Relaxed point defects in CuCdAlS3 (Cm)

Each is one defect in a periodic cell, named by the atoms that it adds and removes. Nearby atoms may have rearranged, and its site needn't be the most stable one. Unless it was free, the lattice is the bulk crystal's, which may come from another functional.

Bi in place of one S atom (Al8BiCd8Cu8S23, charge +1), loosely relaxed in r2SCAN:
48
Lattice="2.3575 7.668 -5.0035 2.3575 -7.668 -5.0035 -10.4536 0 -4.975" pbc="T T T"
S -3.04 1.931 -11.953
Al -5.289 -2.168 -11.946
S -3.046 -1.931 -11.948
Al -5.284 2.155 -11.947
S -5.89 -3.981 -10.684
S -5.886 3.968 -10.686
Bi -5.92 0.002 -10.432
Cu -1.696 -1.906 -10.06
Cu -1.692 1.918 -10.069
S -8.572 -5.722 -8.942
S -2.081 0.006 -8.863
S -8.572 5.714 -8.941
S -2.12 -3.801 -8.847
S -8.484 -1.988 -8.843
S -8.481 1.977 -8.849
S -2.129 3.798 -8.846
Cd 1.788 -1.915 -8.486
Cd 1.79 1.908 -8.481
Cd -4.586 -3.823 -8.449
Cd -4.594 3.82 -8.442
Cd -4.461 -0.002 -8.095
S 1.068 -3.821 -7.006
S 1.09 -0.004 -6.958
S 1.063 3.812 -7.002
Al -1.146 -0.002 -6.857
Al -1.172 3.821 -6.85
Al -1.168 -3.826 -6.849
S -5.295 -2.003 -6.831
Al -7.514 -1.864 -6.814
Al -7.514 1.855 -6.818
S -5.295 1.996 -6.826
S -1.822 -5.755 -5.719
S -1.792 -1.908 -5.683
S -8.222 -0.002 -5.688
S -1.785 1.904 -5.679
S -1.826 5.748 -5.716
Cu 2.345 -3.835 -5.109
Cu 2.348 3.83 -5.108
Cu -4.003 -1.933 -4.921
Cu -3.994 1.925 -4.921
Cu 1.911 -0.008 -4.813
S -4.515 -0.002 -3.842
Cd -0.556 -1.925 -3.442
Cd -6.998 -0.002 -3.397
Cd -0.548 1.917 -3.439
S -1.28 -0.002 -1.977
Al -3.525 -0.005 -1.862
Cu -0.011 -0.004 -0.04

Bi in place of one S atom (Al8BiCd8Cu8S23, atomic moments summing to 0.7 μB), loosely relaxed in r2SCAN:
48
Lattice="2.3575 7.668 -5.0035 2.3575 -7.668 -5.0035 -10.4536 0 -4.975" pbc="T T T"
S -2.964 -1.972 -11.995
S -2.963 1.967 -11.995
Al -5.213 -2.104 -11.941
Al -5.213 2.096 -11.941
S -5.864 -3.93 -10.694
S -5.863 3.922 -10.693
Bi -5.964 -0.005 -10.479
Cu -1.69 -1.911 -10.061
Cu -1.686 1.911 -10.065
S -8.531 -5.701 -8.942
S -2.092 0.001 -8.869
S -8.53 5.694 -8.942
S -2.111 -3.799 -8.843
S -8.568 -1.992 -8.803
S -8.565 1.984 -8.804
S -2.112 3.794 -8.842
Cd -4.583 -3.77 -8.471
Cd 1.838 -1.903 -8.464
Cd 1.838 1.898 -8.46
Cd -4.583 3.765 -8.469
Cd -4.503 -0.002 -8.187
S 1.056 -3.795 -6.988
S 1.064 -0.004 -6.96
S 1.056 3.791 -6.987
Al -1.168 -0.002 -6.868
Al -1.176 -3.818 -6.841
S -5.319 -1.975 -6.839
Al -7.545 -1.877 -6.814
Al -7.544 1.87 -6.814
S -5.319 1.97 -6.837
Al -1.177 3.812 -6.84
S -1.804 -5.749 -5.696
S -1.819 -1.906 -5.685
S -8.226 -0.004 -5.677
S -1.818 1.9 -5.682
S -1.806 5.744 -5.697
Cu 2.373 -3.806 -5.115
Cu 2.374 3.8 -5.113
Cu -4.029 -1.932 -4.925
Cu -4.028 1.926 -4.926
Cu 1.91 -0.005 -4.818
S -4.502 -0.002 -3.829
Cd -0.606 -1.931 -3.423
Cd -6.986 -0.002 -3.402
Cd -0.604 1.927 -3.421
S -1.293 -0.002 -1.953
Al -3.531 -0.002 -1.843
Cu -0.009 -0.004 -0.02

Bi in place of one S atom (Al16BiCd16Cu16S47, charge -1), relaxed in r2SCAN:
96
Lattice="4.715 7.668 -10.007 -4.715 7.668 10.007 10.4536 7.668 4.975" pbc="T T T"
S 7.56 9.662 -7.045
Al 5.305 9.694 -6.948
S 11.015 13.427 -5.707
Bi 4.339 7.668 -5.59
S 8.308 11.507 -3.914
S 1.818 5.658 -3.835
S 1.818 9.678 -3.835
Cd 5.822 11.437 -3.494
Cd 5.96 7.668 -3.39
Cd 12.339 13.439 -3.438
S 11.526 11.506 -2.016
S 5.121 13.393 -2
Al 9.2 15.337 -1.958
S 11.417 15.336 -2.025
Al 2.893 5.747 -1.893
S 5.129 5.73 -1.903
Al 2.892 9.589 -1.893
S 5.128 9.605 -1.902
Al 9.286 11.502 -1.926
Al 2.89 13.416 -1.88
S 2.241 7.668 -0.76
S 8.676 9.581 -0.759
S 8.604 13.415 -0.788
S 2.257 3.836 -0.736
S 2.255 11.499 -0.736
S 2.251 15.335 -0.733
Cu 6.456 9.579 -0.008
Cu 6.38 13.426 -0.047
Cu 12.289 15.336 0.108
S -0.393 1.985 1.038
S -0.394 13.359 1.039
S -0.418 5.771 1.095
S 6.007 7.667 1.131
S -0.419 9.569 1.096
S 6.03 11.501 1.119
S 5.951 15.336 1.114
Cd 3.559 3.877 1.476
Cd 3.523 7.668 1.477
Cd 9.903 9.587 1.52
Cd 3.56 11.458 1.474
Cd 9.802 13.423 1.491
Cd 9.802 17.248 1.491
Cd 3.462 15.335 1.566
S 2.79 5.77 2.975
S 9.182 7.667 3.001
S 2.79 9.566 2.974
S 9.159 11.501 2.986
S 2.844 13.342 2.962
S 9.149 15.336 2.997
S 9.16 19.169 2.99
Al 0.554 5.793 3.094
Al 6.947 7.667 3.138
Al 0.554 9.543 3.094
Al 6.934 11.488 3.138
Al 0.589 13.31 3.061
Al 6.916 15.335 3.111
Al 6.935 19.183 3.139
S -0.104 3.932 4.241
S -0.105 11.404 4.241
S -0.112 7.668 4.256
S 6.3 9.576 4.299
S 6.304 13.416 4.273
S 6.305 17.255 4.274
Cu 4.043 5.753 4.935
Cu 4.043 9.597 4.934
Cu 10.481 11.558 4.876
Cu 4.055 13.421 4.938
Cu 10.469 15.34 4.908
Cu 4.054 17.265 4.94
Cu 10.479 19.122 4.884
Cu -2.341 7.669 5.004
S -2.789 5.751 6.13
S 3.537 7.674 6.055
S -2.79 9.584 6.13
S 3.593 11.507 6.093
S 3.716 15.341 6.114
Cd 1.076 7.667 6.545
Cd 1.106 11.565 6.513
Cd 7.571 13.417 6.527
Cd 7.57 17.253 6.528
Cd 7.625 9.563 6.568
S 0.407 9.61 8.007
S 6.812 11.496 7.991
S 6.875 15.334 8.024
Al -1.824 9.586 8.127
Al 4.572 11.502 8.081
Al 4.643 15.335 8.108
S 3.889 9.59 9.22
S 3.961 13.422 9.248
Cu 8.122 11.517 9.914
Cu 8.121 19.154 9.915
Cu 1.664 9.58 9.961
Cu 1.741 13.423 10
S 1.315 11.502 11.127
Cd 5.188 13.413 11.528
Cu 5.743 15.341 14.964
